Relaxed structures from a DFT study of a vacancy of S beside a vacancy of S in the same plane in free-standing monolayer 2H-WS2

They can include metastable forms and reference structures, such as a clean host or a free molecule. Learned potentials proposed many of the starting structures, and made any amorphous part.

A slab (S70W36, charge -2), relaxed in rev-vdW-DF2:
106
Lattice="19.0394 0 0 -9.5197 16.4886 0 0 0 19" pbc="T T F"
S -0.025 1.851 7.793
S -1.583 4.55 7.793
S 1.65 4.617 7.828
S 3.18 1.847 7.916
S 15.878 1.839 7.896
S 0.016 7.327 7.916
S 6.355 1.838 8.011
S 9.523 1.837 8.04
S 12.692 1.832 8.009
S 4.78 4.594 8.002
S 11.11 4.582 8.042
S 14.278 4.583 7.962
S -3.182 7.295 7.958
S 3.195 7.339 8.002
S 12.689 7.323 8.033
S -4.765 10.069 8.022
S -1.587 10.074 7.995
S 1.596 10.081 8.011
S -6.356 12.824 8.022
S -3.176 12.823 8.019
S 0.003 12.826 8.026
S 3.179 12.825 8.04
S 6.35 12.827 8.043
S 9.513 12.823 8.034
S -7.967 15.582 7.958
S -4.762 15.573 7.995
S -1.584 15.574 8.025
S 1.587 15.573 8.032
S 4.759 15.572 8.009
S 7.935 15.57 7.962
S 7.942 4.586 8.052
S 6.356 7.334 8.054
S 9.521 7.328 8.064
S 4.769 10.081 8.052
S 7.934 10.078 8.064
S 11.103 10.074 8.053
W -1.576 2.755 9.398
W 1.498 2.818 9.36
W 0.017 5.384 9.359
W 3.13 0.03 9.517
W 15.893 0.042 9.538
W -0.057 0.116 9.463
W 4.732 2.752 9.548
W 14.329 2.751 9.538
W -3.102 5.389 9.462
W 3.146 5.48 9.538
W -1.582 8.192 9.517
W 1.576 8.219 9.548
W 6.333 0.007 9.583
W 9.52 0 9.606
W 12.707 0.008 9.592
W 7.926 2.745 9.611
W 11.124 2.746 9.608
W 6.338 5.493 9.615
W 9.531 5.491 9.631
W 12.726 5.483 9.594
W -4.738 8.217 9.577
W 4.753 8.239 9.615
W 7.934 8.245 9.639
W 11.118 8.24 9.627
W -6.34 10.996 9.609
W -3.169 10.98 9.585
W -0.001 10.978 9.583
W 3.167 10.988 9.611
W 6.348 11.005 9.631
W 9.522 11.005 9.627
W -1.591 13.738 9.596
W 1.587 13.741 9.606
W -7.946 13.773 9.577
W -4.768 13.75 9.585
W 4.767 13.757 9.608
W 7.938 13.776 9.594
S 3.007 1.889 11.033
S -0.034 7.155 11.032
S 16.036 1.93 11.093
S 1.426 4.487 11.072
S 4.702 4.56 11.144
S 14.407 4.55 11.12
S -3.107 7.199 11.083
S 3.127 7.288 11.144
S -1.582 10.01 11.129
S -4.815 15.61 11.129
S -8.011 15.695 11.084
S 7.971 15.698 11.12
S 6.296 1.835 11.157
S 9.526 1.831 11.181
S 12.757 1.847 11.152
S 7.925 4.571 11.193
S 11.148 4.572 11.187
S 6.33 7.319 11.199
S 9.532 7.324 11.207
S 12.735 7.31 11.175
S 1.563 10.031 11.157
S -4.737 10.05 11.165
S 4.748 10.074 11.193
S 7.936 10.089 11.207
S 11.121 10.085 11.194
S -3.183 12.819 11.162
S -0.007 12.808 11.168
S 3.175 12.83 11.181
S -6.358 12.857 11.165
S 6.36 12.864 11.187
S 9.525 12.87 11.175
S -1.604 15.575 11.168
S 1.599 15.58 11.174
S 4.804 15.62 11.152

A slab (S160W81, charge -2), relaxed in r2SCAN+rVV10:
241
Lattice="28.5298 0 0 -14.2649 24.7075 0 0 0 19" pbc="T T F"
S -0.027 1.848 7.761
S -1.583 4.543 7.761
S 1.649 4.613 7.795
S 3.177 1.845 7.891
S 25.37 1.836 7.871
S 23.771 4.576 7.941
S -3.177 7.288 7.937
S 0.016 7.32 7.892
S -12.712 23.803 7.937
S 12.679 23.789 7.94
S 6.349 1.836 8.01
S 22.185 1.827 8.005
S 4.776 4.59 7.986
S 20.605 4.573 8.045
S 3.193 7.332 7.986
S 22.185 7.312 8.029
S -4.756 10.054 8.03
S -1.584 10.065 7.993
S 1.595 10.071 8.01
S 11.093 21.049 8.045
S 14.255 21.048 8.029
S -11.106 21.053 8.03
S -9.51 23.794 7.993
S -6.334 23.793 8.05
S 9.504 23.79 8.005
S 9.514 1.834 8.073
S 12.682 1.832 8.098
S 15.85 1.83 8.096
S 19.018 1.829 8.069
S 7.934 4.581 8.062
S 11.099 4.578 8.098
S 14.268 4.576 8.107
S 17.437 4.574 8.092
S 6.351 7.327 8.056
S 9.516 7.324 8.098
S 12.683 7.322 8.114
S 15.852 7.32 8.109
S 19.02 7.316 8.082
S 4.764 10.071 8.062
S 7.93 10.069 8.098
S 11.098 10.068 8.116
S 14.267 10.066 8.119
S 17.436 10.063 8.105
S 20.604 10.06 8.076
S -6.34 12.805 8.077
S -3.171 12.81 8.054
S 0.003 12.816 8.05
S 3.175 12.813 8.073
S 6.344 12.814 8.098
S 9.512 12.814 8.114
S 12.681 12.813 8.119
S 15.85 12.811 8.113
S 19.019 12.809 8.098
S -7.927 15.555 8.09
S -4.756 15.555 8.081
S -1.584 15.559 8.077
S 1.588 15.559 8.084
S 4.758 15.558 8.098
S 7.927 15.559 8.107
S 11.095 15.559 8.109
S 14.263 15.559 8.105
S 17.432 15.557 8.098
S -9.515 18.304 8.076
S -6.342 18.301 8.081
S -3.17 18.302 8.086
S 0.001 18.303 8.092
S 3.17 18.302 8.096
S 6.34 18.302 8.097
S 9.51 18.304 8.092
S 12.675 18.304 8.082
S 15.845 18.304 8.076
S -7.926 21.047 8.053
S -4.753 21.046 8.077
S -1.584 21.047 8.092
S 1.584 21.047 8.096
S 4.752 21.045 8.087
S 7.923 21.046 8.069
S -3.167 23.793 8.084
S 0 23.793 8.096
S 3.167 23.791 8.087
S 6.334 23.789 8.057
W 1.49 2.821 9.314
W 0.017 5.371 9.314
W -0.06 0.119 9.421
W -1.571 2.753 9.356
W -3.096 5.379 9.422
W 3.119 0.037 9.488
W 25.393 0.046 9.507
W 4.717 2.752 9.52
W 23.831 2.751 9.507
W 3.136 5.471 9.503
W -1.579 8.173 9.489
W 1.571 8.2 9.521
W 6.316 0.013 9.577
W 9.498 0.002 9.631
W 19.032 0.002 9.633
W 22.213 0.013 9.584
W 7.903 2.743 9.612
W 17.448 2.742 9.649
W 20.634 2.743 9.603
W 6.32 5.485 9.599
W 9.501 5.486 9.649
W 19.043 5.481 9.637
W 22.231 5.472 9.573
W -4.726 8.193 9.559
W 4.74 8.221 9.599
W 7.915 8.23 9.648
W 20.626 8.219 9.625
W -6.321 10.96 9.624
W -3.158 10.952 9.586
W -0.001 10.954 9.577
W 3.157 10.963 9.612
W 6.331 10.975 9.649
W -7.917 13.721 9.65
W -4.748 13.714 9.632
W -1.584 13.712 9.621
W 1.581 13.715 9.631
W -9.511 16.481 9.65
W -6.34 16.472 9.646
W -3.17 16.466 9.643
W -0.002 16.466 9.647
W -11.104 19.244 9.623
W -7.933 19.229 9.632
W -4.76 19.219 9.643
W 7.929 19.23 9.649
W 11.099 19.242 9.637
W 14.261 19.244 9.625
W -12.702 22.009 9.559
W -9.529 21.987 9.585
W -6.352 21.971 9.621
W -3.176 21.964 9.647
W 6.348 21.971 9.633
W 9.523 21.989 9.603
W 12.685 22.007 9.573
W 12.676 -0.001 9.655
W 15.854 0 9.656
W 11.087 2.743 9.652
W 14.267 2.743 9.663
W 12.68 5.487 9.669
W 15.86 5.486 9.666
W 11.092 8.233 9.673
W 14.27 8.233 9.677
W 17.448 8.229 9.662
W 9.506 10.98 9.673
W 12.681 10.982 9.681
W 15.857 10.98 9.675
W 19.033 10.974 9.656
W 4.749 13.72 9.652
W 7.922 13.728 9.669
W 11.095 13.732 9.677
W 14.268 13.733 9.675
W 17.44 13.73 9.665
W 3.168 16.469 9.656
W 6.339 16.475 9.663
W 9.511 16.483 9.666
W 12.681 16.487 9.662
W 15.85 16.486 9.656
W -1.588 19.215 9.652
W 1.584 19.216 9.657
W 4.757 19.221 9.656
W -0.001 21.962 9.657
W 3.173 21.964 9.653
S 2.987 1.895 10.985
S 25.543 1.936 11.044
S 1.415 4.477 11.019
S -0.036 7.13 10.986
S -3.092 7.173 11.044
S -12.769 23.933 11.043
S 6.263 1.84 11.133
S 22.276 1.852 11.125
S 23.918 4.543 11.078
S 4.678 4.553 11.107
S 3.112 7.265 11.107
S 22.249 7.286 11.15
S -1.573 9.972 11.106
S 1.555 9.994 11.134
S 14.265 21.116 11.149
S -9.585 23.85 11.105
S 9.571 23.856 11.125
S 12.723 23.933 11.077
S 9.475 1.83 11.193
S 12.671 1.828 11.219
S 15.864 1.829 11.218
S 19.062 1.835 11.189
S 7.884 4.564 11.182
S 11.079 4.569 11.219
S 14.271 4.57 11.228
S 17.465 4.569 11.212
S 20.67 4.565 11.168
S 6.301 7.298 11.179
S 9.49 7.31 11.219
S 12.678 7.315 11.235
S 15.866 7.314 11.23
S 19.056 7.306 11.204
S -4.714 10.006 11.152
S 4.725 10.036 11.182
S 20.637 10.044 11.196
S 7.906 10.054 11.219
S 11.089 10.063 11.237
S 14.272 10.065 11.239
S 17.455 10.059 11.226
S -6.321 12.786 11.196
S -3.158 12.768 11.174
S -0.007 12.765 11.17
S 3.152 12.781 11.193
S 6.326 12.801 11.219
S 9.504 12.813 11.235
S 12.682 12.818 11.239
S 15.859 12.817 11.233
S 19.035 12.807 11.218
S -4.752 15.543 11.201
S -1.587 15.534 11.198
S 1.578 15.538 11.206
S -7.922 15.559 11.21
S 4.749 15.55 11.219
S 7.924 15.565 11.228
S 11.097 15.574 11.23
S 14.269 15.578 11.226
S 17.439 15.572 11.218
S -9.522 18.331 11.196
S -6.351 18.311 11.201
S -3.177 18.298 11.208
S -0.004 18.294 11.214
S 3.17 18.301 11.218
S 6.346 18.315 11.218
S 9.52 18.331 11.212
S 12.685 18.341 11.204
S 15.847 18.342 11.196
S -1.594 21.047 11.214
S 1.588 21.049 11.218
S -11.126 21.113 11.152
S -7.957 21.079 11.173
S -4.776 21.057 11.198
S 4.769 21.06 11.209
S 7.95 21.081 11.189
S 11.119 21.109 11.168
S -6.384 23.81 11.17
S -3.19 23.796 11.206
S -0.001 23.793 11.218
S 3.188 23.799 11.209
S 6.379 23.815 11.177
